Relaxed structures from a DFT study of C at the (10-11)[1-210] symmetric tilt grain boundary in hcp Ru

They can include metastable forms and reference structures, such as a clean host or a free molecule. Learned potentials proposed many of the starting structures, and made any amorphous part.

A periodic cell (1 C and 140 Ru atoms), relaxed in r2SCAN with the first 20 atoms held:
141
Lattice="6.7603 -4.8633 0 6.7603 4.8633 0 0 0 28.8611" pbc="T T T"
Ru 6.084 -2.667 0
Ru 8.788 -2.667 0
Ru 2.028 -0.428 0
Ru 4.732 -0.428 0
Ru 7.436 -0.428 0
Ru 10.14 -0.428 0
Ru 12.844 -0.428 0
Ru 4.732 2.196 0
Ru 7.436 2.196 0
Ru 10.14 2.196 0
Ru 7.436 -4.095 1.885
Ru 3.38 0.768 1.885
Ru 6.084 0.768 1.885
Ru 8.788 0.768 1.885
Ru 11.492 0.768 1.885
Ru 7.436 -4.095 26.977
Ru 3.38 0.768 26.977
Ru 6.084 0.768 26.977
Ru 8.788 0.768 26.977
Ru 11.492 0.768 26.977
Ru 4.731 -1.52 2.273
Ru 7.434 -1.52 2.273
Ru 10.138 -1.519 2.272
Ru 6.082 3.343 2.272
Ru 8.787 3.344 2.272
Ru 6.083 -3.013 3.968
Ru 8.787 -3.012 3.967
Ru 4.732 1.852 3.967
Ru 7.435 1.852 3.967
Ru 10.14 1.851 3.967
Ru 0.674 -0.395 4.291
Ru 3.38 -0.395 4.289
Ru 6.083 -0.397 4.29
Ru 8.786 -0.395 4.29
Ru 11.492 -0.395 4.29
Ru 4.731 -1.887 6.008
Ru 7.434 -1.887 6.008
Ru 10.139 -1.885 6.004
Ru 6.082 2.979 6.006
Ru 8.787 2.978 6.004
Ru 6.082 -4.129 6.35
Ru 2.027 0.735 6.348
Ru 10.137 0.735 6.348
Ru 4.732 0.735 6.351
Ru 7.432 0.736 6.351
Ru 3.379 -0.76 8.045
Ru 8.785 -0.76 8.044
Ru 6.082 -0.758 8.052
Ru 11.49 -0.763 8.053
Ru 7.435 4.101 8.053
Ru 4.733 -3.003 8.403
Ru 7.429 -3.002 8.403
Ru 3.379 1.861 8.393
Ru 6.081 1.857 8.403
Ru 8.784 1.861 8.394
Ru 12.842 0.342 10.101
Ru 2.034 0.369 10.102
Ru 4.724 0.374 10.12
Ru 7.439 0.374 10.12
Ru 10.129 0.369 10.103
Ru 3.36 -1.871 10.42
Ru 6.081 -1.876 10.409
Ru 8.802 -1.871 10.42
Ru 4.726 2.979 10.449
Ru 7.435 2.979 10.448
Ru 7.51 -3.442 12.094
Ru 11.413 1.42 12.094
Ru 3.363 1.514 12.142
Ru 8.8 1.514 12.142
Ru 6.081 1.507 12.152
Ru 4.676 -0.754 12.547
Ru 7.483 -0.753 12.546
Ru 2.041 -0.805 12.56
Ru 10.117 -0.805 12.56
Ru 6.079 4.053 12.555
C 6.081 -2.185 12.683
Ru 0.672 0.409 14.441
Ru 3.378 0.406 14.439
Ru 8.781 0.406 14.439
Ru 11.486 0.409 14.441
Ru 4.721 2.66 14.444
Ru 7.438 2.66 14.444
Ru 3.345 -2.214 14.499
Ru 8.813 -2.215 14.499
Ru 6.079 0.437 14.457
Ru 6.079 -2.18 14.673
Ru 2.02 -0.758 16.334
Ru 10.139 -0.757 16.333
Ru 6.079 4.103 16.328
Ru 4.711 -0.755 16.359
Ru 7.447 -0.754 16.359
Ru 4.722 -3.347 16.727
Ru 7.439 -3.346 16.727
Ru 3.373 1.535 16.724
Ru 6.081 1.53 16.737
Ru 8.788 1.534 16.725
Ru 3.379 -1.856 18.43
Ru 6.08 -1.852 18.428
Ru 8.781 -1.856 18.43
Ru 4.725 3.008 18.426
Ru 7.435 3.008 18.426
Ru 12.84 0.386 18.744
Ru 2.03 0.387 18.753
Ru 4.729 0.392 18.751
Ru 7.432 0.392 18.751
Ru 10.131 0.387 18.754
Ru 4.729 -2.989 20.463
Ru 7.432 -2.989 20.462
Ru 3.378 1.876 20.466
Ru 6.08 1.88 20.466
Ru 8.783 1.876 20.466
Ru 3.377 -0.744 20.812
Ru 6.081 -0.742 20.811
Ru 8.786 -0.744 20.811
Ru 11.49 -0.745 20.808
Ru 7.433 4.118 20.808
Ru 6.082 -4.114 22.51
Ru 2.025 0.75 22.511
Ru 4.73 0.749 22.511
Ru 7.434 0.749 22.511
Ru 10.138 0.749 22.511
Ru 4.731 -1.873 22.856
Ru 7.434 -1.872 22.856
Ru 10.139 -1.872 22.857
Ru 6.083 2.992 22.858
Ru 8.787 2.991 22.857
Ru 0.675 -0.386 24.573
Ru 3.379 -0.387 24.573
Ru 6.083 -0.387 24.572
Ru 8.786 -0.387 24.573
Ru 11.49 -0.386 24.573
Ru 6.083 -3.005 24.894
Ru 8.787 -3.005 24.894
Ru 4.731 1.859 24.894
Ru 7.435 1.859 24.894
Ru 10.139 1.859 24.894
Ru 4.73 -1.518 26.589
Ru 7.435 -1.518 26.589
Ru 10.139 -1.518 26.589
Ru 6.082 3.345 26.589
Ru 8.786 3.346 26.589

A periodic cell (1 C and 140 Ru atoms), relaxed in r2SCAN with the first 20 atoms held:
141
Lattice="6.7603 -4.8633 0 6.7603 4.8633 0 0 0 28.8611" pbc="T T T"
Ru 6.084 -2.667 0
Ru 8.788 -2.667 0
Ru 2.028 -0.428 0
Ru 4.732 -0.428 0
Ru 7.436 -0.428 0
Ru 10.14 -0.428 0
Ru 12.844 -0.428 0
Ru 4.732 2.196 0
Ru 7.436 2.196 0
Ru 10.14 2.196 0
Ru 7.436 -4.095 1.885
Ru 3.38 0.768 1.885
Ru 6.084 0.768 1.885
Ru 8.788 0.768 1.885
Ru 11.492 0.768 1.885
Ru 7.436 -4.095 26.977
Ru 3.38 0.768 26.977
Ru 6.084 0.768 26.977
Ru 8.788 0.768 26.977
Ru 11.492 0.768 26.977
Ru 4.73 -1.519 2.272
Ru 7.434 -1.518 2.273
Ru 10.139 -1.517 2.272
Ru 6.082 3.345 2.27
Ru 8.785 3.346 2.272
Ru 6.083 -3.004 3.97
Ru 8.787 -3.006 3.966
Ru 4.732 1.858 3.967
Ru 7.435 1.858 3.967
Ru 10.14 1.858 3.966
Ru 0.672 -0.388 4.289
Ru 3.379 -0.39 4.289
Ru 6.083 -0.39 4.289
Ru 8.787 -0.39 4.289
Ru 11.494 -0.388 4.289
Ru 4.727 -1.876 6.006
Ru 7.438 -1.877 6.006
Ru 10.14 -1.878 5.997
Ru 6.083 2.99 6.006
Ru 8.785 2.985 5.997
Ru 2.029 0.742 6.346
Ru 4.73 0.748 6.347
Ru 7.434 0.748 6.347
Ru 10.135 0.742 6.346
Ru 6.082 -4.12 6.353
Ru 6.082 -0.748 8.019
Ru 11.49 -0.751 8.059
Ru 3.383 -0.739 8.066
Ru 8.782 -0.738 8.065
Ru 7.435 4.112 8.059
Ru 4.734 -2.993 8.406
Ru 7.429 -2.993 8.407
Ru 3.362 1.894 8.382
Ru 6.081 1.884 8.39
Ru 8.8 1.893 8.383
Ru 2.036 0.375 10.134
Ru 4.651 0.394 10.076
Ru 7.511 0.394 10.076
Ru 10.127 0.375 10.133
Ru 12.841 0.356 10.136
Ru 3.352 -1.883 10.445
Ru 6.081 -1.936 10.378
Ru 8.81 -1.883 10.445
Ru 4.721 3.009 10.455
Ru 7.441 3.01 10.455
C 6.081 -0.186 11.372
Ru 4.72 -3.38 12.163
Ru 7.444 -3.38 12.163
Ru 3.348 1.519 12.177
Ru 8.815 1.519 12.177
Ru 6.082 1.619 12.271
Ru 6.081 4.139 12.547
Ru 2.033 -0.779 12.555
Ru 4.659 -0.818 12.621
Ru 7.502 -0.818 12.621
Ru 10.128 -0.778 12.555
Ru 3.362 -2.234 14.495
Ru 6.081 -2.236 14.494
Ru 8.8 -2.234 14.496
Ru 0.678 0.403 14.453
Ru 3.372 0.399 14.453
Ru 6.081 0.392 14.485
Ru 8.789 0.399 14.453
Ru 11.484 0.404 14.453
Ru 4.738 2.635 14.453
Ru 7.423 2.635 14.454
Ru 2.022 -0.783 16.347
Ru 10.138 -0.783 16.347
Ru 6.08 4.08 16.34
Ru 4.73 -0.785 16.354
Ru 7.43 -0.785 16.354
Ru 4.728 -3.361 16.728
Ru 7.435 -3.361 16.728
Ru 3.38 1.504 16.732
Ru 6.082 1.501 16.741
Ru 8.783 1.504 16.733
Ru 3.377 -1.874 18.43
Ru 6.081 -1.874 18.428
Ru 8.785 -1.875 18.43
Ru 4.729 2.994 18.431
Ru 7.433 2.994 18.431
Ru 12.841 0.37 18.749
Ru 2.027 0.372 18.75
Ru 4.73 0.374 18.752
Ru 7.433 0.374 18.752
Ru 10.135 0.372 18.751
Ru 4.729 -3.002 20.465
Ru 7.434 -3.002 20.465
Ru 3.378 1.862 20.466
Ru 6.081 1.863 20.468
Ru 8.784 1.862 20.466
Ru 3.378 -0.758 20.813
Ru 6.082 -0.758 20.812
Ru 8.786 -0.758 20.813
Ru 11.49 -0.758 20.812
Ru 7.434 4.105 20.812
Ru 6.082 -4.125 22.511
Ru 2.026 0.738 22.512
Ru 4.73 0.739 22.512
Ru 7.434 0.739 22.512
Ru 10.139 0.738 22.512
Ru 4.732 -1.882 22.857
Ru 7.435 -1.882 22.857
Ru 10.139 -1.882 22.858
Ru 6.083 2.981 22.858
Ru 8.787 2.981 22.858
Ru 0.675 -0.393 24.573
Ru 3.379 -0.393 24.573
Ru 6.083 -0.394 24.573
Ru 8.787 -0.393 24.573
Ru 11.491 -0.393 24.573
Ru 6.083 -3.011 24.895
Ru 8.788 -3.01 24.895
Ru 4.731 1.853 24.894
Ru 7.435 1.853 24.895
Ru 10.139 1.853 24.895
Ru 4.73 -1.52 26.589
Ru 7.435 -1.52 26.59
Ru 10.139 -1.52 26.589
Ru 6.082 3.343 26.59
Ru 8.787 3.343 26.589

A periodic cell (1 C and 140 Ru atoms), relaxed in r2SCAN with the first 20 atoms held:
141
Lattice="6.7603 -4.8633 0 6.7603 4.8633 0 0 0 28.8611" pbc="T T T"
Ru 6.084 -2.667 0
Ru 8.788 -2.667 0
Ru 2.028 -0.428 0
Ru 4.732 -0.428 0
Ru 7.436 -0.428 0
Ru 10.14 -0.428 0
Ru 12.844 -0.428 0
Ru 4.732 2.196 0
Ru 7.436 2.196 0
Ru 10.14 2.196 0
Ru 7.436 -4.095 1.885
Ru 3.38 0.768 1.885
Ru 6.084 0.768 1.885
Ru 8.788 0.768 1.885
Ru 11.492 0.768 1.885
Ru 7.436 -4.095 26.977
Ru 3.38 0.768 26.977
Ru 6.084 0.768 26.977
Ru 8.788 0.768 26.977
Ru 11.492 0.768 26.977
Ru 4.73 -1.517 2.272
Ru 7.435 -1.517 2.272
Ru 10.139 -1.517 2.272
Ru 6.082 3.346 2.272
Ru 8.787 3.346 2.272
Ru 6.083 -3.006 3.965
Ru 8.788 -3.006 3.966
Ru 4.731 1.857 3.965
Ru 7.435 1.858 3.965
Ru 10.14 1.857 3.966
Ru 0.675 -0.388 4.287
Ru 3.379 -0.388 4.287
Ru 6.083 -0.389 4.287
Ru 8.787 -0.388 4.287
Ru 11.491 -0.389 4.287
Ru 4.731 -1.875 6.001
Ru 7.436 -1.875 6.003
Ru 10.138 -1.875 6.003
Ru 6.083 2.988 6.001
Ru 8.787 2.988 6.001
Ru 6.082 -4.118 6.348
Ru 2.026 0.745 6.349
Ru 4.729 0.746 6.348
Ru 7.435 0.747 6.346
Ru 10.138 0.747 6.347
Ru 3.379 -0.748 8.049
Ru 6.083 -0.747 8.045
Ru 8.786 -0.745 8.046
Ru 11.49 -0.747 8.045
Ru 7.434 4.115 8.049
Ru 4.729 -2.989 8.391
Ru 7.435 -2.991 8.394
Ru 3.376 1.872 8.393
Ru 6.082 1.874 8.391
Ru 8.785 1.877 8.39
Ru 2.025 0.385 10.111
Ru 4.733 0.383 10.102
Ru 7.434 0.389 10.106
Ru 10.137 0.389 10.106
Ru 12.838 0.383 10.102
Ru 3.376 -1.86 10.434
Ru 6.082 -1.862 10.424
Ru 8.785 -1.86 10.429
Ru 4.727 3.001 10.424
Ru 7.433 3.003 10.434
Ru 7.427 -3.35 12.114
Ru 4.736 -3.344 12.132
Ru 3.385 1.514 12.114
Ru 6.076 1.519 12.132
Ru 8.786 1.523 12.13
Ru 2.024 -0.771 12.521
Ru 4.734 -0.776 12.503
Ru 7.408 -0.748 12.496
Ru 10.161 -0.748 12.496
Ru 6.074 4.087 12.503
Ru 8.784 -2.119 14.223
Ru 3.385 -2.21 14.418
Ru 6.047 -2.185 14.376
Ru 0.614 0.404 14.404
Ru 3.433 0.404 14.404
Ru 6.076 0.412 14.422
Ru 8.783 0.413 14.42
Ru 11.492 0.412 14.422
Ru 4.76 2.678 14.375
Ru 7.422 2.654 14.419
C 2.024 1.275 15.547
Ru 2.023 -0.823 16.319
Ru 4.752 -0.811 16.323
Ru 7.432 -0.767 16.319
Ru 10.135 -0.767 16.319
Ru 6.054 4.053 16.323
Ru 4.727 -3.379 16.724
Ru 6.083 1.484 16.724
Ru 8.785 1.486 16.704
Ru 7.321 -3.365 16.814
Ru 3.489 1.499 16.814
Ru 3.37 -1.869 18.415
Ru 6.063 -1.859 18.447
Ru 8.784 -1.858 18.437
Ru 4.746 3.004 18.447
Ru 7.439 2.994 18.416
Ru 7.433 0.372 18.737
Ru 10.136 0.372 18.737
Ru 2.025 0.366 18.776
Ru 4.736 0.37 18.761
Ru 12.833 0.37 18.761
Ru 4.725 -3 20.469
Ru 7.432 -2.999 20.473
Ru 3.377 1.865 20.474
Ru 6.084 1.863 20.469
Ru 8.785 1.86 20.459
Ru 3.378 -0.758 20.811
Ru 6.086 -0.758 20.824
Ru 8.786 -0.761 20.814
Ru 11.486 -0.759 20.824
Ru 7.433 4.105 20.811
Ru 6.082 -4.126 22.513
Ru 2.026 0.736 22.513
Ru 4.73 0.738 22.513
Ru 7.437 0.74 22.514
Ru 10.135 0.74 22.514
Ru 4.731 -1.882 22.86
Ru 7.436 -1.881 22.861
Ru 10.137 -1.881 22.861
Ru 6.082 2.981 22.86
Ru 8.787 2.981 22.857
Ru 0.675 -0.394 24.573
Ru 3.379 -0.394 24.573
Ru 6.083 -0.393 24.575
Ru 8.787 -0.392 24.577
Ru 11.491 -0.393 24.575
Ru 6.084 -3.011 24.896
Ru 8.787 -3.011 24.896
Ru 4.731 1.852 24.896
Ru 7.435 1.853 24.896
Ru 10.139 1.853 24.896
Ru 4.731 -1.52 26.59
Ru 7.435 -1.52 26.591
Ru 10.138 -1.52 26.591
Ru 6.082 3.343 26.591
Ru 8.787 3.343 26.591

A periodic cell (1 C and 140 Ru atoms), relaxed in r2SCAN with the first 20 atoms held:
141
Lattice="6.7603 -4.8633 0 6.7603 4.8633 0 0 0 28.8611" pbc="T T T"
Ru 6.084 -2.667 0
Ru 8.788 -2.667 0
Ru 2.028 -0.428 0
Ru 4.732 -0.428 0
Ru 7.436 -0.428 0
Ru 10.14 -0.428 0
Ru 12.844 -0.428 0
Ru 4.732 2.196 0
Ru 7.436 2.196 0
Ru 10.14 2.196 0
Ru 7.436 -4.095 1.885
Ru 3.38 0.768 1.885
Ru 6.084 0.768 1.885
Ru 8.788 0.768 1.885
Ru 11.492 0.768 1.885
Ru 7.436 -4.095 26.977
Ru 3.38 0.768 26.977
Ru 6.084 0.768 26.977
Ru 8.788 0.768 26.977
Ru 11.492 0.768 26.977
Ru 4.73 -1.519 2.273
Ru 7.434 -1.519 2.273
Ru 10.139 -1.518 2.273
Ru 6.082 3.345 2.273
Ru 8.786 3.345 2.273
Ru 6.083 -3.01 3.968
Ru 8.788 -3.01 3.969
Ru 4.732 1.854 3.968
Ru 7.435 1.854 3.968
Ru 10.139 1.854 3.968
Ru 0.674 -0.392 4.289
Ru 3.379 -0.392 4.289
Ru 6.083 -0.393 4.291
Ru 8.786 -0.393 4.291
Ru 11.491 -0.392 4.289
Ru 4.731 -1.881 6.005
Ru 7.435 -1.883 6.007
Ru 10.139 -1.881 6.005
Ru 6.083 2.983 6.005
Ru 8.786 2.983 6.004
Ru 6.082 -4.124 6.351
Ru 2.025 0.74 6.352
Ru 4.729 0.74 6.351
Ru 7.434 0.738 6.352
Ru 10.138 0.74 6.351
Ru 3.378 -0.755 8.052
Ru 6.08 -0.756 8.052
Ru 8.789 -0.756 8.052
Ru 11.491 -0.755 8.052
Ru 7.434 4.11 8.054
Ru 4.726 -3 8.394
Ru 7.433 -2.998 8.4
Ru 3.38 1.864 8.395
Ru 6.081 1.866 8.395
Ru 8.786 1.866 8.395
Ru 2.032 0.373 10.122
Ru 4.728 0.378 10.108
Ru 7.433 0.394 10.095
Ru 10.139 0.378 10.108
Ru 12.834 0.373 10.123
Ru 3.386 -1.871 10.435
Ru 6.087 -1.87 10.438
Ru 8.779 -1.871 10.438
Ru 4.719 2.993 10.435
Ru 7.433 2.994 10.436
Ru 7.434 -3.397 12.121
Ru 6.076 1.516 12.124
Ru 8.792 1.516 12.124
Ru 4.735 -3.355 12.156
Ru 3.371 1.509 12.157
Ru 7.432 -0.77 12.433
Ru 2.025 -0.783 12.539
Ru 4.699 -0.778 12.505
Ru 10.165 -0.778 12.506
Ru 6.079 4.08 12.539
Ru 5.954 -2.296 14.429
Ru 8.91 -2.296 14.432
Ru 3.382 -2.208 14.432
C 7.432 -1.015 14.431
Ru 0.672 0.388 14.431
Ru 3.407 0.353 14.43
Ru 6.034 0.442 14.43
Ru 8.829 0.442 14.43
Ru 11.457 0.353 14.431
Ru 4.723 2.655 14.431
Ru 7.432 2.659 14.431
Ru 2.025 -0.784 16.321
Ru 6.078 4.08 16.322
Ru 4.699 -0.778 16.356
Ru 7.432 -0.77 16.429
Ru 10.165 -0.778 16.355
Ru 4.736 -3.354 16.705
Ru 7.434 -3.396 16.74
Ru 3.371 1.509 16.704
Ru 6.076 1.517 16.737
Ru 8.792 1.518 16.737
Ru 3.387 -1.87 18.427
Ru 6.087 -1.87 18.423
Ru 8.779 -1.87 18.423
Ru 4.719 2.993 18.426
Ru 7.433 2.994 18.425
Ru 2.032 0.373 18.738
Ru 12.834 0.373 18.739
Ru 4.727 0.377 18.753
Ru 7.433 0.394 18.766
Ru 10.138 0.377 18.753
Ru 4.726 -3.001 20.467
Ru 7.433 -2.999 20.461
Ru 3.38 1.863 20.467
Ru 6.08 1.865 20.466
Ru 8.786 1.865 20.466
Ru 3.377 -0.756 20.81
Ru 6.08 -0.757 20.809
Ru 8.788 -0.757 20.809
Ru 11.491 -0.756 20.81
Ru 7.434 4.11 20.808
Ru 6.083 -4.123 22.51
Ru 2.026 0.74 22.51
Ru 4.73 0.74 22.511
Ru 7.434 0.738 22.509
Ru 10.139 0.74 22.511
Ru 4.731 -1.881 22.857
Ru 7.435 -1.882 22.855
Ru 10.139 -1.881 22.857
Ru 6.084 2.984 22.857
Ru 8.786 2.984 22.857
Ru 0.675 -0.392 24.573
Ru 3.38 -0.392 24.573
Ru 6.084 -0.393 24.571
Ru 8.787 -0.393 24.571
Ru 11.491 -0.393 24.573
Ru 6.083 -3.01 24.893
Ru 8.788 -3.01 24.893
Ru 4.732 1.854 24.893
Ru 7.435 1.854 24.893
Ru 10.139 1.853 24.894
Ru 4.73 -1.52 26.589
Ru 7.435 -1.521 26.589
Ru 10.139 -1.52 26.589
Ru 6.082 3.343 26.589
Ru 8.786 3.344 26.589

A periodic cell (1 C and 140 Ru atoms), relaxed in r2SCAN with the first 20 atoms held:
141
Lattice="6.7603 -4.8633 0 6.7603 4.8633 0 0 0 28.8611" pbc="T T T"
Ru 6.084 -2.667 0
Ru 8.788 -2.667 0
Ru 2.028 -0.428 0
Ru 4.732 -0.428 0
Ru 7.436 -0.428 0
Ru 10.14 -0.428 0
Ru 12.844 -0.428 0
Ru 4.732 2.196 0
Ru 7.436 2.196 0
Ru 10.14 2.196 0
Ru 7.436 -4.095 1.885
Ru 3.38 0.768 1.885
Ru 6.084 0.768 1.885
Ru 8.788 0.768 1.885
Ru 11.492 0.768 1.885
Ru 7.436 -4.095 26.977
Ru 3.38 0.768 26.977
Ru 6.084 0.768 26.977
Ru 8.788 0.768 26.977
Ru 11.492 0.768 26.977
Ru 4.73 -1.517 2.271
Ru 7.434 -1.517 2.27
Ru 10.139 -1.517 2.271
Ru 6.082 3.347 2.271
Ru 8.786 3.347 2.271
Ru 6.083 -3.003 3.965
Ru 8.788 -3.003 3.965
Ru 4.731 1.861 3.964
Ru 7.435 1.861 3.964
Ru 10.139 1.861 3.964
Ru 0.675 -0.384 4.285
Ru 3.379 -0.385 4.286
Ru 6.083 -0.385 4.286
Ru 8.787 -0.385 4.286
Ru 11.49 -0.385 4.286
Ru 4.732 -1.87 6
Ru 7.435 -1.87 5.999
Ru 10.138 -1.87 6
Ru 6.083 2.994 5.999
Ru 8.786 2.994 5.999
Ru 6.082 -4.113 6.346
Ru 2.025 0.751 6.347
Ru 4.73 0.753 6.345
Ru 7.434 0.753 6.342
Ru 10.138 0.753 6.344
Ru 3.377 -0.738 8.043
Ru 6.083 -0.736 8.043
Ru 8.785 -0.736 8.043
Ru 11.491 -0.738 8.043
Ru 7.434 4.125 8.047
Ru 4.729 -2.982 8.391
Ru 7.433 -2.983 8.39
Ru 3.377 1.881 8.391
Ru 6.087 1.886 8.387
Ru 8.78 1.886 8.388
Ru 2.029 0.392 10.109
Ru 4.738 0.396 10.085
Ru 7.433 0.397 10.104
Ru 10.128 0.396 10.084
Ru 12.837 0.392 10.109
Ru 6.08 -1.852 10.42
Ru 8.785 -1.852 10.42
Ru 3.381 -1.848 10.424
Ru 4.724 3.015 10.424
Ru 7.433 3.014 10.431
Ru 4.73 -3.339 12.127
Ru 7.434 -3.342 12.095
Ru 3.377 1.525 12.127
Ru 6.081 1.535 12.132
Ru 8.786 1.535 12.132
Ru 2.011 -0.74 12.539
Ru 4.708 -0.719 12.468
Ru 7.432 -0.728 12.491
Ru 10.157 -0.718 12.468
Ru 6.094 4.123 12.539
Ru 5.891 -2.188 14.226
Ru 8.974 -2.188 14.225
Ru 3.347 -2.223 14.436
Ru 3.4 0.39 14.424
Ru 6.082 0.42 14.42
Ru 8.781 0.42 14.42
Ru 11.464 0.39 14.424
Ru 0.672 0.453 14.438
Ru 4.758 2.64 14.437
Ru 7.432 2.667 14.417
C 7.433 -2.445 15.308
Ru 2.036 -0.812 16.322
Ru 4.717 -0.776 16.328
Ru 10.145 -0.776 16.327
Ru 6.067 4.052 16.322
Ru 7.432 -0.713 16.392
Ru 4.732 -3.37 16.723
Ru 3.374 1.493 16.723
Ru 6.074 1.492 16.71
Ru 8.792 1.492 16.71
Ru 7.434 -3.496 16.905
Ru 3.38 -1.887 18.424
Ru 4.725 2.977 18.424
Ru 7.432 2.974 18.423
Ru 6.064 -1.876 18.453
Ru 8.801 -1.876 18.453
Ru 4.722 0.366 18.744
Ru 10.143 0.367 18.744
Ru 2.063 0.347 18.781
Ru 12.802 0.348 18.78
Ru 7.433 0.357 18.762
Ru 4.723 -3.009 20.477
Ru 7.433 -3.005 20.473
Ru 6.081 1.85 20.463
Ru 8.785 1.85 20.463
Ru 3.382 1.854 20.477
Ru 3.383 -0.766 20.821
Ru 6.079 -0.767 20.82
Ru 8.789 -0.766 20.82
Ru 11.485 -0.765 20.821
Ru 7.434 4.093 20.821
Ru 6.082 -4.134 22.516
Ru 2.026 0.73 22.515
Ru 4.732 0.733 22.519
Ru 7.434 0.735 22.515
Ru 10.136 0.733 22.518
Ru 4.732 -1.889 22.865
Ru 7.435 -1.891 22.86
Ru 10.138 -1.889 22.865
Ru 6.082 2.976 22.86
Ru 8.788 2.976 22.86
Ru 0.675 -0.399 24.575
Ru 3.38 -0.399 24.576
Ru 6.085 -0.398 24.576
Ru 8.785 -0.398 24.576
Ru 11.491 -0.399 24.576
Ru 6.083 -3.016 24.897
Ru 8.787 -3.016 24.896
Ru 4.732 1.848 24.899
Ru 7.435 1.849 24.898
Ru 10.139 1.849 24.899
Ru 4.731 -1.521 26.591
Ru 7.435 -1.522 26.591
Ru 10.138 -1.521 26.591
Ru 6.082 3.341 26.592
Ru 8.787 3.341 26.592

A periodic cell (1 C and 139 Ru atoms), relaxed in r2SCAN with the first 20 atoms held:
140
Lattice="6.7603 -4.8633 0 6.7603 4.8633 0 0 0 28.8611" pbc="T T T"
Ru 6.084 -2.667 0
Ru 8.788 -2.667 0
Ru 2.028 -0.428 0
Ru 4.732 -0.428 0
Ru 7.436 -0.428 0
Ru 10.14 -0.428 0
Ru 12.844 -0.428 0
Ru 4.732 2.196 0
Ru 7.436 2.196 0
Ru 10.14 2.196 0
Ru 7.436 -4.095 1.885
Ru 3.38 0.768 1.885
Ru 6.084 0.768 1.885
Ru 8.788 0.768 1.885
Ru 11.492 0.768 1.885
Ru 7.436 -4.095 26.977
Ru 3.38 0.768 26.977
Ru 6.084 0.768 26.977
Ru 8.788 0.768 26.977
Ru 11.492 0.768 26.977
Ru 4.73 -1.517 2.282
Ru 7.434 -1.517 2.284
Ru 10.139 -1.517 2.282
Ru 6.082 3.345 2.282
Ru 8.787 3.345 2.282
Ru 6.082 -3.008 3.982
Ru 8.788 -3.008 3.982
Ru 4.732 1.855 3.984
Ru 7.435 1.856 3.985
Ru 10.14 1.856 3.984
Ru 0.675 -0.388 4.305
Ru 3.378 -0.39 4.304
Ru 6.082 -0.392 4.305
Ru 8.787 -0.392 4.305
Ru 11.491 -0.39 4.304
Ru 4.729 -1.878 6.031
Ru 7.434 -1.88 6.031
Ru 10.141 -1.878 6.031
Ru 6.083 2.985 6.026
Ru 8.786 2.985 6.026
Ru 6.08 -4.12 6.373
Ru 2.028 0.744 6.373
Ru 4.73 0.742 6.379
Ru 7.434 0.74 6.379
Ru 10.138 0.742 6.378
Ru 6.082 -0.755 8.087
Ru 8.787 -0.756 8.086
Ru 3.375 -0.749 8.091
Ru 11.493 -0.749 8.091
Ru 7.435 4.114 8.08
Ru 4.734 -2.992 8.431
Ru 7.433 -2.99 8.434
Ru 3.373 1.871 8.431
Ru 6.084 1.867 8.423
Ru 8.782 1.867 8.423
Ru 4.734 0.39 10.136
Ru 7.433 0.376 10.142
Ru 10.133 0.39 10.136
Ru 2.012 0.383 10.164
Ru 12.855 0.383 10.163
Ru 3.363 -1.855 10.492
Ru 6.099 -1.884 10.495
Ru 8.767 -1.884 10.495
Ru 4.744 3.009 10.491
Ru 7.433 3.001 10.466
Ru 4.721 -3.37 12.16
Ru 3.386 1.493 12.16
Ru 6.081 1.51 12.157
Ru 8.787 1.51 12.157
Ru 7.434 -3.422 12.373
Ru 4.73 -0.77 12.531
Ru 10.135 -0.77 12.532
Ru 2.041 -0.797 12.557
Ru 7.432 -0.744 12.553
Ru 6.064 4.067 12.556
C 7.432 -3.515 14.43
Ru 3.367 -2.193 14.431
Ru 6.021 -2.15 14.431
Ru 8.845 -2.149 14.43
Ru 3.384 0.411 14.431
Ru 6.057 0.436 14.431
Ru 8.809 0.436 14.431
Ru 11.481 0.411 14.431
Ru 4.739 2.67 14.431
Ru 7.433 2.685 14.43
Ru 2.041 -0.797 16.305
Ru 4.73 -0.77 16.33
Ru 10.135 -0.77 16.33
Ru 7.432 -0.744 16.309
Ru 6.064 4.067 16.305
Ru 7.434 -3.422 16.488
Ru 4.721 -3.369 16.701
Ru 3.386 1.494 16.702
Ru 6.081 1.511 16.704
Ru 8.786 1.511 16.704
Ru 3.363 -1.855 18.369
Ru 6.1 -1.884 18.367
Ru 8.767 -1.884 18.367
Ru 4.744 3.009 18.37
Ru 7.433 3.002 18.396
Ru 2.012 0.383 18.698
Ru 4.733 0.39 18.725
Ru 7.433 0.376 18.72
Ru 10.133 0.39 18.725
Ru 12.854 0.383 18.698
Ru 4.734 -2.992 20.43
Ru 7.433 -2.991 20.428
Ru 3.373 1.871 20.43
Ru 6.084 1.866 20.438
Ru 8.782 1.866 20.438
Ru 6.082 -0.756 20.775
Ru 8.787 -0.756 20.776
Ru 3.375 -0.749 20.77
Ru 11.493 -0.749 20.77
Ru 7.434 4.114 20.782
Ru 6.08 -4.12 22.488
Ru 2.028 0.744 22.488
Ru 4.73 0.742 22.482
Ru 7.434 0.74 22.483
Ru 10.138 0.742 22.483
Ru 4.73 -1.877 22.831
Ru 7.435 -1.88 22.832
Ru 10.141 -1.877 22.831
Ru 6.084 2.986 22.837
Ru 8.786 2.986 22.836
Ru 0.675 -0.387 24.557
Ru 3.379 -0.389 24.558
Ru 6.083 -0.392 24.557
Ru 8.787 -0.392 24.557
Ru 11.491 -0.39 24.558
Ru 6.082 -3.008 24.879
Ru 8.788 -3.009 24.879
Ru 4.732 1.856 24.878
Ru 7.435 1.857 24.876
Ru 10.139 1.856 24.878
Ru 4.731 -1.518 26.58
Ru 7.435 -1.518 26.577
Ru 10.139 -1.518 26.579
Ru 6.082 3.344 26.58
Ru 8.787 3.344 26.58
